Relaxed structures from a DFT study of the fcc Cu(111) / 4 atomic planes of bcc Ta(110) / fcc Cu(111) junction

They can include metastable forms and reference structures, such as a clean host or a free molecule. Learned potentials proposed many of the starting structures, and made any amorphous part.

The stack (Cu140Ta40), relaxed in r2SCAN under constraints:
180
Lattice="8.7011 0 0 2.3078 8.8977 0 0 0 42" pbc="T T F"
Cu 2.976 0.09 6.5
Cu 7.327 0.09 6.5
Cu 0.82 1.361 6.5
Cu 5.17 1.361 6.5
Cu 3.014 2.632 6.5
Cu 7.365 2.632 6.5
Cu 5.208 3.903 6.5
Cu 9.559 3.903 6.5
Cu 3.052 5.174 6.5
Cu 7.402 5.174 6.5
Cu 5.246 6.445 6.5
Cu 9.597 6.445 6.5
Cu 3.09 7.716 6.5
Cu 7.44 7.716 6.5
Cu 1.511 0.072 8.565
Cu 5.861 0.072 8.565
Cu 3.705 1.343 8.565
Cu 8.056 1.343 8.565
Cu 1.549 2.614 8.565
Cu 5.899 2.614 8.565
Cu 3.743 3.885 8.565
Cu 8.093 3.885 8.565
Cu 1.587 5.156 8.565
Cu 5.937 5.156 8.565
Cu 3.781 6.427 8.565
Cu 8.131 6.427 8.565
Cu 5.975 7.699 8.565
Cu 10.326 7.699 8.565
Cu 0.047 0.056 10.647
Cu 2.239 1.308 10.646
Cu 4.434 2.562 10.613
Cu 8.789 2.583 10.643
Cu 6.642 3.843 10.59
Cu 2.293 3.857 10.621
Cu 4.491 5.141 10.597
Cu 8.849 5.136 10.589
Cu 2.333 6.424 10.603
Cu 6.684 6.421 10.602
Cu 4.514 7.692 10.634
Cu 8.868 7.69 10.628
Cu 4.392 0.048 10.664
Cu 6.584 1.311 10.657
Cu 5.16 3.803 12.59
Cu 7.384 5.097 12.576
Cu 3.029 5.169 12.628
Cu 5.238 6.428 12.648
Cu 9.581 6.393 12.645
Cu 0.784 1.307 12.747
Cu 2.964 2.555 12.687
Cu 7.293 2.556 12.724
Cu 9.511 3.865 12.673
Cu 3.063 7.667 12.73
Cu 7.436 7.665 12.728
Cu 2.932 0.016 12.801
Cu 7.308 0.036 12.754
Cu 5.105 1.27 12.789
Cu 5.927 5.049 14.518
Cu 3.706 3.935 14.597
Cu 8.141 6.214 14.663
Cu 1.489 2.704 14.763
Cu 7.961 3.8 14.784
Cu 1.615 5.114 14.751
Cu 3.924 6.401 14.815
Cu 10.298 7.525 14.803
Cu 5.962 0.027 14.907
Cu 3.488 1.302 14.923
Cu 8.048 1.367 14.857
Cu 5.678 2.559 14.875
Cu 6.143 7.628 14.904
Cu 3.687 8.877 14.891
Ta 5.898 5.245 17.036
Ta 1.494 1.638 17.124
Ta 6.977 2.549 17.129
Ta 3.699 3.397 17.074
Ta 9.164 4.343 17.081
Ta 2.645 6.126 17.094
Ta 8.108 7.051 17.091
Ta 4.836 7.907 17.142
Ta 10.31 8.799 17.128
Ta 4.76 0.769 17.154
Ta 6.371 0.337 19.436
Ta 3.13 1.219 19.439
Ta 8.574 2.114 19.417
Ta 5.329 3.005 19.401
Ta 2.075 3.886 19.373
Ta 7.527 4.792 19.363
Ta 4.281 5.661 19.364
Ta 9.733 6.567 19.387
Ta 6.477 7.449 19.412
Ta 3.232 8.338 19.429
Ta 1.5 1.659 21.741
Ta 6.953 2.559 21.724
Ta 3.696 3.447 21.693
Ta 9.155 4.332 21.687
Ta 5.9 5.23 21.676
Ta 2.658 6.113 21.688
Ta 8.103 7.004 21.706
Ta 4.855 7.902 21.73
Ta 10.304 8.776 21.746
Ta 4.747 0.787 21.76
Ta 6.377 0.326 24.04
Ta 8.561 2.112 24.014
Ta 5.324 3.05 24.013
Ta 2.057 3.904 23.971
Ta 7.529 4.788 23.985
Ta 4.289 5.671 23.964
Ta 9.72 6.528 24.003
Ta 6.505 7.438 23.995
Ta 3.12 1.242 24.077
Ta 3.225 8.294 24.056
Cu 3.378 3.634 26.204
Cu 5.525 4.928 26.197
Cu 9.65 4.879 26.236
Cu 3.041 6.207 26.205
Cu 1.14 2.402 26.286
Cu 7.548 3.534 26.304
Cu 7.616 6.268 26.258
Cu 5.213 7.461 26.254
Cu 7.474 8.7 26.345
Cu 7.514 1.119 26.362
Cu 5.364 2.238 26.434
Cu 9.733 7.616 26.372
Cu 3.231 8.864 26.535
Cu 3.144 1.087 26.596
Cu 3.936 4.936 28.309
Cu 6.11 6.181 28.343
Cu 8.255 2.365 28.421
Cu 6.081 3.642 28.393
Cu 1.758 3.664 28.36
Cu 8.258 4.902 28.365
Cu 1.734 6.176 28.372
Cu 3.921 7.43 28.427
Cu 8.29 7.438 28.428
Cu 1.682 1.129 28.549
Cu 6.032 1.053 28.469
Cu 3.898 2.404 28.486
Cu 6.127 8.666 28.494
Cu 10.478 8.725 28.508
Cu 4.563 1.076 30.511
Cu 8.908 1.084 30.529
Cu 2.419 2.375 30.519
Cu 6.764 2.355 30.484
Cu 4.621 3.643 30.488
Cu 8.971 3.628 30.467
Cu 2.469 4.896 30.453
Cu 6.813 4.892 30.467
Cu 9.003 6.149 30.479
Cu 4.657 6.154 30.463
Cu 2.486 7.416 30.502
Cu 6.841 7.411 30.501
Cu 4.674 8.69 30.522
Cu 9.022 8.69 30.521
Cu 3.117 1.053 32.552
Cu 7.467 1.053 32.552
Cu 0.96 2.324 32.552
Cu 5.311 2.324 32.552
Cu 3.154 3.595 32.552
Cu 7.505 3.595 32.552
Cu 5.349 4.867 32.552
Cu 9.699 4.867 32.552
Cu 3.192 6.138 32.552
Cu 7.543 6.138 32.552
Cu 5.387 7.409 32.552
Cu 9.737 7.409 32.552
Cu 3.23 8.68 32.552
Cu 7.581 8.68 32.552
Cu 1.651 1.035 34.617
Cu 6.002 1.035 34.617
Cu 3.845 2.306 34.617
Cu 8.196 2.306 34.617
Cu 1.689 3.578 34.617
Cu 6.04 3.578 34.617
Cu 3.883 4.849 34.617
Cu 8.234 4.849 34.617
Cu 1.727 6.12 34.617
Cu 6.078 6.12 34.617
Cu 3.921 7.391 34.617
Cu 8.272 7.391 34.617
Cu 6.115 8.662 34.617
Cu 10.466 8.662 34.617

The stack (Cu140Ta40), relaxed in r2SCAN under constraints:
180
Lattice="8.7011 0 0 2.3078 8.8977 0 0 0 42" pbc="T T F"
Cu 2.976 0.09 6.5
Cu 7.327 0.09 6.5
Cu 0.82 1.361 6.5
Cu 5.17 1.361 6.5
Cu 3.014 2.632 6.5
Cu 7.365 2.632 6.5
Cu 5.208 3.903 6.5
Cu 9.559 3.903 6.5
Cu 3.052 5.174 6.5
Cu 7.402 5.174 6.5
Cu 5.246 6.445 6.5
Cu 9.597 6.445 6.5
Cu 3.09 7.716 6.5
Cu 7.44 7.716 6.5
Cu 1.511 0.072 8.565
Cu 5.861 0.072 8.565
Cu 3.705 1.343 8.565
Cu 8.056 1.343 8.565
Cu 1.549 2.614 8.565
Cu 5.899 2.614 8.565
Cu 3.743 3.885 8.565
Cu 8.093 3.885 8.565
Cu 1.587 5.156 8.565
Cu 5.937 5.156 8.565
Cu 3.781 6.427 8.565
Cu 8.131 6.427 8.565
Cu 5.975 7.699 8.565
Cu 10.326 7.699 8.565
Cu 4.395 0.024 10.628
Cu 2.252 1.313 10.634
Cu 6.596 1.292 10.6
Cu 4.453 2.591 10.607
Cu 8.807 2.583 10.592
Cu 2.301 3.875 10.598
Cu 6.651 3.874 10.595
Cu 8.839 5.148 10.613
Cu 4.483 5.154 10.616
Cu 2.322 6.416 10.635
Cu 4.512 7.673 10.647
Cu 0.046 0.041 10.651
Cu 6.668 6.412 10.653
Cu 8.856 7.67 10.664
Cu 5.113 1.256 12.633
Cu 7.325 2.534 12.577
Cu 2.985 2.616 12.649
Cu 9.542 3.84 12.617
Cu 5.201 3.899 12.621
Cu 2.935 0.02 12.722
Cu 0.763 1.306 12.7
Cu 3.035 5.13 12.69
Cu 7.408 5.136 12.681
Cu 9.595 6.39 12.735
Cu 3.069 7.661 12.745
Cu 7.263 0.008 12.762
Cu 5.218 6.387 12.773
Cu 7.393 7.631 12.809
Cu 5.838 2.565 14.53
Cu 8.066 3.697 14.588
Cu 3.629 1.417 14.685
Cu 1.59 4.952 14.748
Cu 1.466 0.125 14.805
Cu 7.888 1.275 14.848
Cu 1.5 2.562 14.762
Cu 3.852 3.876 14.759
Cu 6.119 5.111 14.84
Cu 5.662 0.034 14.924
Cu 3.726 6.3 14.867
Cu 8.296 6.354 14.892
Cu 5.825 7.64 14.93
Cu 10.386 7.678 14.864
Ta 6.048 2.443 17.043
Ta 3.828 0.633 17.106
Ta 0.543 1.552 17.102
Ta 2.725 3.338 17.079
Ta 8.24 4.284 17.061
Ta 4.904 5.128 17.123
Ta 1.726 6.044 17.112
Ta 3.917 7.784 17.133
Ta 9.353 8.664 17.142
Ta 7.119 6.899 17.152
Ta 5.431 0.228 19.415
Ta 2.173 1.114 19.385
Ta 7.625 2.019 19.371
Ta 4.378 2.89 19.361
Ta 1.129 3.795 19.379
Ta 6.579 4.674 19.396
Ta 3.332 5.564 19.419
Ta 8.777 6.457 19.433
Ta 5.535 7.338 19.438
Ta 2.28 8.237 19.423
Ta 3.801 0.672 21.701
Ta 0.545 1.567 21.69
Ta 6.004 2.452 21.675
Ta 2.749 3.346 21.692
Ta 8.207 4.236 21.697
Ta 4.952 5.116 21.731
Ta 1.704 6.019 21.741
Ta 3.911 7.795 21.74
Ta 9.355 8.675 21.726
Ta 7.159 6.889 21.761
Ta 5.388 0.239 23.987
Ta 2.186 1.141 23.998
Ta 7.615 2.002 23.963
Ta 4.378 2.882 23.986
Ta 1.139 3.774 23.976
Ta 6.593 4.628 24.024
Ta 3.328 5.566 24.024
Ta 5.511 7.349 24.035
Ta 2.296 8.285 24.045
Ta 8.799 6.458 24.083
Cu 6.645 0.066 26.244
Cu 4.211 1.293 26.232
Cu 8.792 1.34 26.219
Cu 6.314 2.623 26.184
Cu 8.483 3.898 26.21
Cu 2.171 2.677 26.258
Cu 4.285 4.017 26.333
Cu 2.036 5.137 26.3
Cu 6.711 7.741 26.336
Cu 4.412 8.837 26.337
Cu 4.377 6.439 26.367
Cu 6.479 5.276 26.479
Cu 2.221 7.549 26.493
Cu 8.696 6.401 26.605
Cu 5.734 1.351 28.325
Cu 7.907 2.601 28.314
Cu 3.554 0.101 28.406
Cu 7.929 0.1 28.413
Cu 1.41 1.363 28.372
Cu 3.585 2.634 28.37
Cu 1.388 3.882 28.375
Cu 5.761 3.885 28.412
Cu 3.599 5.185 28.432
Cu 7.946 5.125 28.51
Cu 10.168 6.415 28.544
Cu 5.822 6.493 28.482
Cu 3.675 7.717 28.487
Cu 8.034 7.763 28.488
Cu 0.656 0.12 30.497
Cu 5.001 0.124 30.493
Cu 2.841 1.385 30.476
Cu 7.187 1.379 30.457
Cu 5.032 2.64 30.47
Cu 9.376 2.64 30.456
Cu 2.877 3.91 30.47
Cu 7.224 3.89 30.498
Cu 5.083 5.183 30.49
Cu 9.43 5.165 30.523
Cu 2.939 6.458 30.528
Cu 7.283 6.464 30.517
Cu 5.128 7.748 30.517
Cu 9.479 7.746 30.521
Cu 2.106 0.127 32.552
Cu 6.457 0.127 32.552
Cu 4.301 1.398 32.552
Cu 8.651 1.398 32.552
Cu 2.144 2.669 32.552
Cu 6.495 2.669 32.552
Cu 4.338 3.94 32.552
Cu 8.689 3.94 32.552
Cu 2.182 5.212 32.552
Cu 6.533 5.212 32.552
Cu 4.376 6.483 32.552
Cu 8.727 6.483 32.552
Cu 2.22 7.754 32.552
Cu 6.571 7.754 32.552
Cu 3.572 0.145 34.618
Cu 7.922 0.145 34.618
Cu 1.415 1.416 34.618
Cu 5.766 1.416 34.618
Cu 3.61 2.687 34.618
Cu 7.96 2.687 34.618
Cu 1.453 3.958 34.618
Cu 5.804 3.958 34.618
Cu 3.647 5.23 34.618
Cu 7.998 5.23 34.618
Cu 5.842 6.501 34.618
Cu 10.192 6.501 34.618
Cu 3.685 7.772 34.618
Cu 8.036 7.772 34.618

The stack (Cu140Ta40), relaxed in r2SCAN under constraints:
180
Lattice="8.7011 0 0 2.3078 8.8977 0 0 0 42" pbc="T T F"
Cu 2.976 0.09 6.5
Cu 7.327 0.09 6.5
Cu 0.82 1.361 6.5
Cu 5.17 1.361 6.5
Cu 3.014 2.632 6.5
Cu 7.365 2.632 6.5
Cu 5.208 3.903 6.5
Cu 9.559 3.903 6.5
Cu 3.052 5.174 6.5
Cu 7.402 5.174 6.5
Cu 5.246 6.445 6.5
Cu 9.597 6.445 6.5
Cu 3.09 7.716 6.5
Cu 7.44 7.716 6.5
Cu 1.511 0.072 8.565
Cu 5.861 0.072 8.565
Cu 3.705 1.343 8.565
Cu 8.056 1.343 8.565
Cu 1.549 2.614 8.565
Cu 5.899 2.614 8.565
Cu 3.743 3.885 8.565
Cu 8.093 3.885 8.565
Cu 1.587 5.156 8.565
Cu 5.937 5.156 8.565
Cu 3.781 6.427 8.565
Cu 8.131 6.427 8.565
Cu 5.975 7.699 8.565
Cu 10.326 7.699 8.565
Cu 0.048 0.044 10.649
Cu 4.396 0.025 10.625
Cu 2.254 1.315 10.632
Cu 6.598 1.297 10.602
Cu 4.454 2.593 10.605
Cu 8.807 2.589 10.598
Cu 2.3 3.878 10.603
Cu 6.652 3.874 10.595
Cu 8.841 5.148 10.612
Cu 4.484 5.154 10.62
Cu 2.324 6.416 10.633
Cu 4.513 7.672 10.646
Cu 6.669 6.412 10.653
Cu 8.858 7.674 10.661
Cu 5.109 1.253 12.629
Cu 7.324 2.541 12.592
Cu 2.991 2.622 12.645
Cu 9.542 3.849 12.634
Cu 5.21 3.896 12.622
Cu 2.932 0.015 12.716
Cu 0.769 1.318 12.695
Cu 3.037 5.138 12.7
Cu 7.414 5.134 12.678
Cu 9.597 6.393 12.724
Cu 3.068 7.662 12.739
Cu 7.267 0.019 12.755
Cu 5.22 6.39 12.779
Cu 7.396 7.637 12.805
Cu 5.815 2.534 14.545
Cu 8.058 3.695 14.62
Cu 3.609 1.396 14.675
Cu 3.87 3.894 14.744
Cu 1.446 0.127 14.789
Cu 7.917 1.289 14.847
Cu 1.527 2.589 14.755
Cu 1.594 4.977 14.773
Cu 6.124 5.112 14.817
Cu 10.363 7.682 14.84
Cu 5.696 0.035 14.928
Cu 3.732 6.33 14.887
Cu 8.285 6.351 14.862
Cu 5.845 7.657 14.943
Ta 6.184 2.554 17.046
Ta 3.961 0.736 17.111
Ta 0.633 1.649 17.102
Ta 2.81 3.429 17.077
Ta 8.365 4.388 17.064
Ta 4.993 5.226 17.12
Ta 1.843 6.146 17.113
Ta 7.22 7 17.15
Ta 4.037 7.887 17.137
Ta 9.453 8.767 17.144
Ta 5.54 0.333 19.431
Ta 2.286 1.214 19.394
Ta 7.738 2.119 19.386
Ta 4.492 2.987 19.358
Ta 1.242 3.892 19.375
Ta 6.688 4.777 19.38
Ta 3.44 5.664 19.41
Ta 8.884 6.564 19.42
Ta 5.641 7.446 19.44
Ta 2.389 8.342 19.43
Ta 3.914 0.785 21.731
Ta 0.66 1.661 21.706
Ta 6.115 2.554 21.689
Ta 2.863 3.444 21.683
Ta 8.32 4.33 21.684
Ta 5.063 5.227 21.703
Ta 1.82 6.115 21.715
Ta 7.262 7 21.745
Ta 4.014 7.908 21.752
Ta 9.469 8.773 21.751
Ta 5.533 0.337 24.032
Ta 2.291 1.273 24.039
Ta 7.714 2.12 23.98
Ta 4.495 3.022 23.996
Ta 1.237 3.885 23.963
Ta 6.684 4.759 23.991
Ta 3.463 5.661 23.983
Ta 8.892 6.506 24.031
Ta 5.654 7.457 24.03
Ta 2.392 8.341 24.083
Cu 9.019 1.985 26.23
Cu 6.594 3.204 26.244
Cu 2.47 3.259 26.204
Cu 8.689 4.54 26.197
Cu 4.559 4.593 26.246
Cu 2.153 5.817 26.225
Cu 6.779 0.755 26.326
Cu 4.49 1.854 26.345
Cu 6.676 5.937 26.326
Cu 4.411 7.048 26.314
Cu 6.754 8.348 26.37
Cu 2.307 0.575 26.497
Cu 8.877 7.207 26.476
Cu 2.397 8.335 26.606
Cu 8.118 3.27 28.331
Cu 1.59 4.518 28.318
Cu 1.609 2.02 28.407
Cu 5.939 2.019 28.41
Cu 3.793 3.282 28.367
Cu 5.97 4.555 28.367
Cu 3.773 5.796 28.378
Cu 8.149 5.81 28.41
Cu 5.984 7.101 28.433
Cu 3.754 0.738 28.493
Cu 8.107 0.786 28.485
Cu 10.336 7.051 28.509
Cu 3.857 8.336 28.549
Cu 8.206 8.411 28.481
Cu 0.856 0.771 30.521
Cu 5.208 0.772 30.52
Cu 3.042 2.042 30.496
Cu 7.389 2.046 30.495
Cu 0.873 3.3 30.458
Cu 5.228 3.307 30.475
Cu 3.063 4.56 30.458
Cu 7.42 4.562 30.469
Cu 5.265 5.831 30.472
Cu 9.613 5.812 30.497
Cu 3.117 7.087 30.525
Cu 7.471 7.104 30.491
Cu 5.327 8.379 30.531
Cu 9.67 8.386 30.518
Cu 2.302 0.779 32.554
Cu 6.652 0.779 32.554
Cu 4.496 2.05 32.554
Cu 8.847 2.05 32.554
Cu 2.34 3.322 32.554
Cu 6.69 3.322 32.554
Cu 4.534 4.593 32.554
Cu 8.884 4.593 32.554
Cu 2.378 5.864 32.554
Cu 6.728 5.864 32.554
Cu 4.572 7.135 32.554
Cu 8.922 7.135 32.554
Cu 2.415 8.406 32.554
Cu 6.766 8.406 32.554
Cu 3.767 0.797 34.619
Cu 8.118 0.797 34.619
Cu 1.611 2.068 34.619
Cu 5.961 2.068 34.619
Cu 3.805 3.34 34.619
Cu 8.156 3.34 34.619
Cu 1.649 4.611 34.619
Cu 5.999 4.611 34.619
Cu 3.843 5.882 34.619
Cu 8.193 5.882 34.619
Cu 6.037 7.153 34.619
Cu 10.388 7.153 34.619
Cu 3.881 8.424 34.619
Cu 8.231 8.424 34.619

The stack (Cu139Ta40), relaxed in r2SCAN under constraints:
179
Lattice="8.7011 0 0 2.3078 8.8977 0 0 0 42" pbc="T T F"
Cu 2.976 0.09 6.5
Cu 7.327 0.09 6.5
Cu 0.82 1.361 6.5
Cu 5.17 1.361 6.5
Cu 3.014 2.632 6.5
Cu 7.365 2.632 6.5
Cu 5.208 3.903 6.5
Cu 9.559 3.903 6.5
Cu 3.052 5.174 6.5
Cu 7.402 5.174 6.5
Cu 5.246 6.445 6.5
Cu 9.597 6.445 6.5
Cu 3.09 7.716 6.5
Cu 7.44 7.716 6.5
Cu 1.511 0.072 8.565
Cu 5.861 0.072 8.565
Cu 3.705 1.343 8.565
Cu 8.056 1.343 8.565
Cu 1.549 2.614 8.565
Cu 5.899 2.614 8.565
Cu 3.743 3.885 8.565
Cu 8.093 3.885 8.565
Cu 1.587 5.156 8.565
Cu 5.937 5.156 8.565
Cu 3.781 6.427 8.565
Cu 8.131 6.427 8.565
Cu 5.975 7.699 8.565
Cu 10.326 7.699 8.565
Cu 0.044 0.032 10.63
Cu 4.403 0.047 10.647
Cu 2.242 1.317 10.62
Cu 6.592 1.299 10.61
Cu 4.457 2.596 10.628
Cu 8.794 2.587 10.582
Cu 2.291 3.875 10.589
Cu 6.642 3.878 10.607
Cu 4.488 5.142 10.631
Cu 8.831 5.152 10.606
Cu 2.327 6.407 10.633
Cu 6.666 6.419 10.644
Cu 4.518 7.675 10.644
Cu 8.854 7.666 10.646
Cu 7.299 2.549 12.594
Cu 2.977 2.622 12.628
Cu 9.519 3.843 12.598
Cu 2.927 0.048 12.704
Cu 7.243 0.005 12.718
Cu 0.724 1.309 12.657
Cu 5.147 1.321 12.717
Cu 5.232 3.858 12.703
Cu 3.041 5.101 12.689
Cu 7.395 5.144 12.685
Cu 9.592 6.387 12.722
Cu 3.062 7.659 12.727
Cu 5.207 6.374 12.76
Cu 7.373 7.643 12.778
Cu 3.632 1.456 14.645
Cu 8.03 3.689 14.579
Cu 1.475 2.561 14.684
Cu 1.574 4.946 14.722
Cu 1.386 0.172 14.752
Cu 7.679 1.328 14.77
Cu 3.933 3.827 14.765
Cu 6.089 5.125 14.843
Cu 3.649 6.299 14.825
Cu 10.316 7.734 14.833
Cu 5.558 0.006 14.868
Cu 8.258 6.351 14.866
Cu 5.708 7.673 14.877
Ta 5.826 2.54 16.765
Ta 3.638 0.697 17.038
Ta 9.061 1.646 16.99
Ta 2.595 3.411 16.995
Ta 8.046 4.359 17.009
Ta 4.753 5.214 17.067
Ta 10.252 6.113 17.056
Ta 6.982 6.974 17.081
Ta 3.728 7.857 17.068
Ta 9.204 8.754 17.077
Ta 7.432 2.109 19.234
Ta 4.23 2.958 19.241
Ta 5.261 0.308 19.328
Ta 1.996 1.2 19.303
Ta 9.664 3.866 19.288
Ta 6.405 4.757 19.315
Ta 3.159 5.642 19.342
Ta 8.607 6.541 19.362
Ta 5.367 7.424 19.362
Ta 10.81 8.325 19.354
Ta 3.632 0.762 21.616
Ta 9.074 1.648 21.601
Ta 5.832 2.532 21.573
Ta 2.579 3.426 21.597
Ta 8.038 4.307 21.599
Ta 4.779 5.2 21.635
Ta 9.187 8.762 21.646
Ta 10.232 6.101 21.654
Ta 6.987 6.973 21.694
Ta 3.739 7.886 21.664
Ta 5.215 0.322 23.91
Ta 2.022 1.244 23.922
Ta 7.425 2.091 23.873
Ta 4.21 2.981 23.893
Ta 9.657 3.854 23.882
Ta 6.42 4.719 23.913
Ta 3.158 5.643 23.921
Ta 8.64 6.511 23.99
Ta 5.342 7.433 23.96
Ta 10.839 8.368 23.977
Cu 8.626 1.602 26.132
Cu 6.154 2.881 26.101
Cu 8.291 4.182 26.101
Cu 6.441 0.365 26.193
Cu 4.057 1.539 26.171
Cu 2.021 2.922 26.157
Cu 4.11 4.266 26.211
Cu 1.81 5.422 26.174
Cu 1.917 0.194 26.299
Cu 6.27 5.572 26.324
Cu 4.116 6.699 26.265
Cu 6.474 8.019 26.276
Cu 8.479 6.734 26.497
Cu 10.702 7.855 26.462
Cu 7.717 2.882 28.217
Cu 3.359 0.38 28.348
Cu 1.218 1.64 28.295
Cu 5.542 1.64 28.262
Cu 3.394 2.912 28.281
Cu 1.192 4.152 28.26
Cu 5.569 4.172 28.298
Cu 3.391 5.448 28.324
Cu 7.73 0.39 28.355
Cu 7.746 5.407 28.387
Cu 5.614 6.759 28.374
Cu 3.473 7.984 28.422
Cu 7.83 8.048 28.411
Cu 9.956 6.679 28.455
Cu 0.461 0.399 30.419
Cu 4.806 0.406 30.416
Cu 2.645 1.667 30.395
Cu 6.991 1.664 30.379
Cu 4.834 2.926 30.38
Cu 9.177 2.922 30.364
Cu 2.674 4.189 30.376
Cu 7.025 4.174 30.396
Cu 9.224 5.439 30.428
Cu 4.88 5.461 30.392
Cu 2.735 6.729 30.438
Cu 7.082 6.738 30.42
Cu 4.932 8.021 30.432
Cu 9.28 8.022 30.436
Cu 1.906 0.408 32.464
Cu 6.257 0.408 32.464
Cu 4.1 1.679 32.464
Cu 8.451 1.679 32.464
Cu 1.944 2.95 32.464
Cu 6.295 2.95 32.464
Cu 4.138 4.221 32.464
Cu 8.489 4.221 32.464
Cu 1.982 5.492 32.464
Cu 6.333 5.492 32.464
Cu 4.176 6.763 32.464
Cu 8.527 6.763 32.464
Cu 6.37 8.034 32.464
Cu 10.721 8.034 32.464
Cu 3.372 0.426 34.529
Cu 7.722 0.426 34.529
Cu 1.215 1.697 34.529
Cu 5.566 1.697 34.529
Cu 3.409 2.968 34.529
Cu 7.76 2.968 34.529
Cu 1.253 4.239 34.529
Cu 5.604 4.239 34.529
Cu 3.447 5.51 34.529
Cu 7.798 5.51 34.529
Cu 5.642 6.781 34.529
Cu 9.992 6.781 34.529
Cu 3.485 8.052 34.529
Cu 7.836 8.052 34.529

The stack (Cu138Ta40), relaxed in r2SCAN under constraints:
178
Lattice="8.7011 0 0 2.3078 8.8977 0 0 0 42" pbc="T T F"
Cu 2.976 0.09 6.5
Cu 7.327 0.09 6.5
Cu 0.82 1.361 6.5
Cu 5.17 1.361 6.5
Cu 3.014 2.632 6.5
Cu 7.365 2.632 6.5
Cu 5.208 3.903 6.5
Cu 9.559 3.903 6.5
Cu 3.052 5.174 6.5
Cu 7.402 5.174 6.5
Cu 5.246 6.445 6.5
Cu 9.597 6.445 6.5
Cu 3.09 7.716 6.5
Cu 7.44 7.716 6.5
Cu 1.511 0.072 8.565
Cu 5.861 0.072 8.565
Cu 3.705 1.343 8.565
Cu 8.056 1.343 8.565
Cu 1.549 2.614 8.565
Cu 5.899 2.614 8.565
Cu 3.743 3.885 8.565
Cu 8.093 3.885 8.565
Cu 1.587 5.156 8.565
Cu 5.937 5.156 8.565
Cu 3.781 6.427 8.565
Cu 8.131 6.427 8.565
Cu 5.975 7.699 8.565
Cu 10.326 7.699 8.565
Cu 0.05 0.075 10.597
Cu 4.409 0.052 10.596
Cu 2.247 1.326 10.61
Cu 6.596 1.336 10.63
Cu 4.443 2.588 10.634
Cu 8.78 2.602 10.644
Cu 2.262 3.841 10.624
Cu 4.463 5.114 10.615
Cu 2.308 6.391 10.597
Cu 6.665 6.4 10.63
Cu 4.509 7.675 10.571
Cu 8.88 7.686 10.623
Cu 6.64 3.873 10.654
Cu 8.822 5.144 10.668
Cu 2.937 5.09 12.646
Cu 5.128 6.411 12.633
Cu 3.01 7.662 12.573
Cu 7.442 7.664 12.643
Cu 5.256 8.892 12.612
Cu 7.333 0.059 12.691
Cu 0.82 1.313 12.698
Cu 5.134 1.25 12.71
Cu 2.985 2.566 12.702
Cu 7.301 2.552 12.749
Cu 5.169 3.839 12.707
Cu 9.562 6.447 12.742
Cu 9.458 3.846 12.755
Cu 7.35 5.176 12.78
Cu 3.806 8.679 14.622
Cu 3.548 1.138 14.717
Cu 3.625 3.938 14.742
Cu 5.668 5.281 14.685
Cu 3.228 6.388 14.68
Cu 6.132 7.589 14.663
Cu 8.177 1.237 14.804
Cu 5.615 2.429 14.823
Cu 1.544 2.631 14.829
Cu 7.647 3.803 14.838
Cu 9.706 5.206 14.827
Cu 8.387 8.702 14.779
Ta 7.871 6.101 16.71
Ta 10.231 7.796 16.702
Ta 4.7 6.953 16.861
Ta 6.895 8.779 16.943
Ta 1.337 0.778 16.962
Ta 6.83 1.563 17.004
Ta 3.551 2.504 16.995
Ta 8.976 3.423 17.02
Ta 5.769 4.216 16.988
Ta 2.514 5.121 16.956
Ta 6.33 6.505 19.139
Ta 3.072 7.392 19.14
Ta 8.552 8.261 19.143
Ta 2.967 0.273 19.22
Ta 8.422 1.16 19.249
Ta 4.128 4.728 19.238
Ta 9.553 5.631 19.165
Ta 5.184 2.046 19.274
Ta 1.911 2.956 19.28
Ta 7.377 3.836 19.27
Ta 1.337 0.714 21.525
Ta 2.502 5.174 21.528
Ta 7.941 6.072 21.482
Ta 4.702 6.943 21.485
Ta 10.15 7.829 21.473
Ta 6.903 8.724 21.501
Ta 6.797 1.606 21.565
Ta 3.543 2.491 21.582
Ta 8.992 3.411 21.588
Ta 5.752 4.276 21.551
Ta 2.955 0.238 23.818
Ta 8.442 1.148 23.813
Ta 4.107 4.733 23.823
Ta 9.573 5.665 23.814
Ta 6.307 6.52 23.776
Ta 3.073 7.397 23.791
Ta 8.535 8.281 23.77
Ta 5.16 2.01 23.878
Ta 1.922 2.942 23.859
Ta 7.367 3.866 23.888
Cu 7.622 6.221 26.011
Cu 5.186 7.467 26.042
Cu 9.764 7.52 26.005
Cu 7.28 8.795 26.013
Cu 7.147 1.148 26.069
Cu 5.39 4.988 26.091
Cu 3.086 6.126 26.107
Cu 3.155 8.858 26.072
Cu 2.966 1.311 26.19
Cu 0.713 2.39 26.161
Cu 3.066 3.713 26.172
Cu 9.607 4.821 26.228
Cu 5.167 2.549 26.358
Cu 7.387 3.663 26.401
Cu 8.175 7.526 28.115
Cu 1.52 1.131 28.24
Cu 5.852 1.121 28.241
Cu 3.795 4.959 28.227
Cu 1.618 6.232 28.194
Cu 5.998 6.257 28.165
Cu 3.796 7.493 28.171
Cu 5.972 8.767 28.18
Cu 10.349 8.77 28.154
Cu 3.708 2.421 28.321
Cu 8.059 2.359 28.305
Cu 1.571 3.647 28.274
Cu 8.138 4.995 28.286
Cu 5.924 3.723 28.357
Cu 4.414 1.112 30.31
Cu 8.769 1.106 30.31
Cu 2.248 2.388 30.329
Cu 6.602 2.387 30.33
Cu 4.444 3.68 30.336
Cu 8.799 3.671 30.316
Cu 2.299 4.95 30.289
Cu 6.656 4.971 30.324
Cu 4.507 6.222 30.273
Cu 8.857 6.236 30.291
Cu 2.348 7.484 30.272
Cu 6.705 7.491 30.259
Cu 4.538 8.743 30.286
Cu 8.893 8.747 30.272
Cu 2.962 1.108 32.357
Cu 7.312 1.108 32.357
Cu 0.805 2.379 32.357
Cu 5.156 2.379 32.357
Cu 2.999 3.65 32.357
Cu 7.35 3.65 32.357
Cu 5.194 4.921 32.357
Cu 9.544 4.921 32.357
Cu 3.037 6.192 32.357
Cu 7.388 6.192 32.357
Cu 5.231 7.463 32.357
Cu 9.582 7.463 32.357
Cu 3.075 8.735 32.357
Cu 7.426 8.735 32.357
Cu 1.496 1.09 34.422
Cu 5.847 1.09 34.422
Cu 3.69 2.361 34.422
Cu 8.041 2.361 34.422
Cu 1.534 3.632 34.422
Cu 5.885 3.632 34.422
Cu 3.728 4.903 34.422
Cu 8.079 4.903 34.422
Cu 5.922 6.174 34.422
Cu 10.273 6.174 34.422
Cu 3.766 7.446 34.422
Cu 8.117 7.446 34.422
Cu 5.96 8.717 34.422
Cu 10.311 8.717 34.422
